Relaxed point defects in Bi12SnO20 (I23)

Each is one defect in a periodic cell, named by the atoms that it adds and removes. Nearby atoms may have rearranged, and its site needn't be the most stable one. Unless it was free, the lattice is the bulk crystal's, which may come from another functional.

Sc in place of one Sn atom (Bi24O40ScSn, charge +1), loosely relaxed in r2SCAN:
66
Lattice="0 0 -10.2597 0 10.2597 0 10.2597 0 0" pbc="T T T"
O 6.369 2.662 -10.143
Bi 1.717 3.297 -10.115
Bi 8.538 6.942 -10.111
O 3.887 7.591 -10.148
Sc 0.009 10.256 -9.654
O 8.843 1.352 -9.08
O 1.397 8.882 -9.085
O 2.519 4.742 -8.778
O 7.753 5.45 -8.802
O 1.456 1.432 -8.701
O 8.783 8.825 -8.682
Bi 3.286 0.02 -8.493
Bi 7.021 10.238 -8.492
Bi 5.134 3.36 -8.377
Bi 5.096 6.922 -8.37
O 10.114 3.768 -7.657
O 5.276 8.865 -7.656
O 4.875 1.44 -7.633
O 0.126 6.466 -7.647
O 6.963 3.334 -7.061
O 3.267 6.918 -7.064
Bi 10.161 1.808 -6.942
Bi 8.423 5.034 -6.852
Bi 0.123 8.429 -6.938
Bi 1.834 5.196 -6.847
O 7.648 0.229 -6.51
O 2.6 10.03 -6.527
O 3.966 3.986 -6.198
O 6.296 6.308 -6.205
Bi 6.808 1.954 -5.315
O 1.311 2.477 -5.344
O 8.973 7.803 -5.299
Bi 3.458 8.326 -5.334
O 8.795 2.649 -5.084
Sn 5.141 5.139 -5.102
O 1.474 7.616 -5.082
Bi 3.241 1.754 -5.014
Bi 7.037 8.518 -4.979
O 6.259 3.996 -3.951
O 4.031 6.27 -3.93
O 7.68 0.048 -3.786
O 2.606 10.221 -3.806
Bi 9.902 1.842 -3.337
Bi 0.359 8.442 -3.343
O 3.088 3.038 -3.164
Bi 1.859 4.908 -3.243
Bi 8.436 5.375 -3.245
O 7.197 7.244 -3.134
O 0.073 3.763 -2.579
O 10.199 6.529 -2.558
O 5.19 1.328 -2.46
O 5.087 8.94 -2.452
O 8.151 2.135 -2.006
O 2.117 8.143 -2.004
Bi 6.96 0.253 -1.828
Bi 4.843 3.305 -1.79
Bi 5.422 6.961 -1.787
Bi 3.318 10.026 -1.847
O 0.549 0.519 -1.309
O 2.567 5.053 -1.281
O 7.717 5.212 -1.284
O 9.703 9.754 -1.308
O 3.636 2.491 -0.092
Bi 8.36 3.26 -0.098
Bi 1.891 7.01 -0.121
O 6.624 7.761 -0.069

Sc in place of one Sn atom (Bi48O80ScSn3, charge -1), relaxed in r2SCAN:
132
Lattice="-10.2597 -10.2597 0 -10.2597 0 -10.2597 0 -10.2597 -10.2597" pbc="T T T"
O -18.607 -18.607 -18.606
O -12.175 -12.175 -18.604
Bi -10.37 -12.059 -17.277
Bi -10.153 -8.465 -17.284
O -7.678 -10.384 -16.748
O -12.845 -10.137 -16.748
O -16.529 -16.529 -16.529
O -14.251 -14.251 -16.528
O -11.607 -12.783 -15.511
O -8.915 -7.738 -15.513
Sn -15.391 -15.39 -15.391
O -8.888 -12.799 -15.279
Bi -13.564 -12.107 -15.251
Bi -6.96 -8.414 -15.253
O -11.636 -7.72 -15.278
O -14.252 -16.527 -14.252
O -16.527 -14.252 -14.252
O -12.857 -10.369 -14.029
O -7.664 -10.153 -14.029
Bi -12.108 -15.251 -13.563
Bi -10.11 -12.073 -13.554
Bi -10.412 -8.446 -13.557
Bi -8.415 -5.268 -13.562
O -13.453 -13.453 -13.453
O -7.069 -7.067 -13.453
O -10.369 -14.028 -12.855
O -10.154 -6.491 -12.856
O -10.14 -16.748 -12.843
O -15.513 -11.607 -12.783
O -5.243 -11.633 -12.801
O -15.278 -8.887 -12.801
O -5.007 -8.914 -12.781
O -10.382 -3.771 -12.84
O -12.18 -18.6 -12.18
O -18.6 -12.181 -12.179
O -8.321 -12.202 -12.2
O -12.201 -8.319 -12.201
Bi -15.253 -13.564 -12.107
Bi -17.282 -10.372 -12.058
Bi -6.966 -10.413 -12.074
Bi -13.556 -10.108 -12.074
Bi -3.24 -10.146 -12.058
Bi -5.27 -6.957 -12.107
O -12.785 -15.512 -11.608
O -7.719 -15.277 -11.635
O -12.804 -5.243 -11.635
O -7.738 -5.007 -11.607
O -11.401 -11.4 -11.4
O -9.12 -9.121 -11.399
Bi -12.059 -17.279 -10.371
Bi -8.447 -13.557 -10.411
O -14.032 -12.858 -10.367
O -3.772 -12.843 -10.382
O -16.748 -7.677 -10.382
O -6.49 -7.663 -10.367
Bi -12.075 -6.963 -10.412
Bi -8.463 -3.24 -10.371
Sn -10.261 -10.26 -10.26
Sc -10.258 0 -10.259
Bi -8.464 -17.285 -10.151
O -6.491 -12.859 -10.153
O -14.031 -7.662 -10.154
Bi -12.075 -13.555 -10.108
O -16.749 -12.847 -10.138
O -3.773 -7.674 -10.14
Bi -8.447 -6.966 -10.109
Bi -12.058 -3.238 -10.149
O -9.121 -11.399 -9.122
O -11.399 -9.121 -9.122
O -1.156 -9.104 -9.103
O -9.097 -1.151 -9.102
O -7.736 -15.515 -8.913
O -12.802 -15.279 -8.886
O -7.719 -5.245 -8.887
O -12.784 -5.008 -8.912
Bi -3.239 -10.37 -8.462
Bi -17.286 -10.154 -8.463
Bi -5.269 -13.563 -8.413
Bi -13.559 -10.411 -8.444
Bi -6.965 -10.111 -8.445
Bi -15.255 -6.959 -8.413
Bi -4.984 -6.934 -8.416
Bi -5.278 -3.329 -8.416
O -12.202 -12.2 -8.319
O -8.321 -8.322 -8.321
O -10.384 -16.75 -7.677
O -10.153 -14.032 -7.663
O -15.278 -11.636 -7.716
O -5.008 -11.608 -7.735
O -15.512 -8.912 -7.734
O -5.244 -8.886 -7.718
O -10.369 -6.491 -7.664
O -10.137 -3.773 -7.675
O -7.068 -13.453 -7.068
O -13.453 -7.069 -7.068
O -3.202 -7.062 -7.061
O -7.06 -3.201 -7.06
Bi -8.413 -15.253 -6.958
Bi -10.411 -12.077 -6.962
Bi -10.111 -8.447 -6.966
Bi -12.108 -5.271 -6.957
Bi -1.845 -5.281 -6.933
Bi -8.416 -4.983 -6.934
O -7.665 -10.369 -6.49
O -12.858 -10.151 -6.49
O -6.269 -6.268 -6.269
O -3.992 -3.993 -6.267
Bi -6.958 -12.108 -5.268
Bi -13.566 -8.413 -5.27
Bi -3.33 -8.417 -5.278
Bi -6.933 -1.843 -5.279
O -11.634 -12.802 -5.241
O -8.889 -7.72 -5.243
Sn -5.131 -5.13 -5.131
O -8.914 -12.782 -5.009
Bi -6.936 -8.418 -4.982
O -11.609 -7.738 -5.009
Bi -3.328 -1.845 -4.982
O -3.993 -6.267 -3.994
O -6.266 -3.993 -3.993
O -12.843 -10.383 -3.77
O -7.678 -10.138 -3.771
Bi -8.418 -5.278 -3.327
Bi -1.844 -4.981 -3.327
Bi -10.151 -12.056 -3.234
Bi -10.373 -8.461 -3.24
O -7.062 -7.06 -3.201
O -3.2 -3.2 -3.2
Bi -5.279 -6.934 -1.844
Bi -4.982 -3.327 -1.844
O -9.102 -9.103 -1.155
O -1.15 -1.161 -1.156
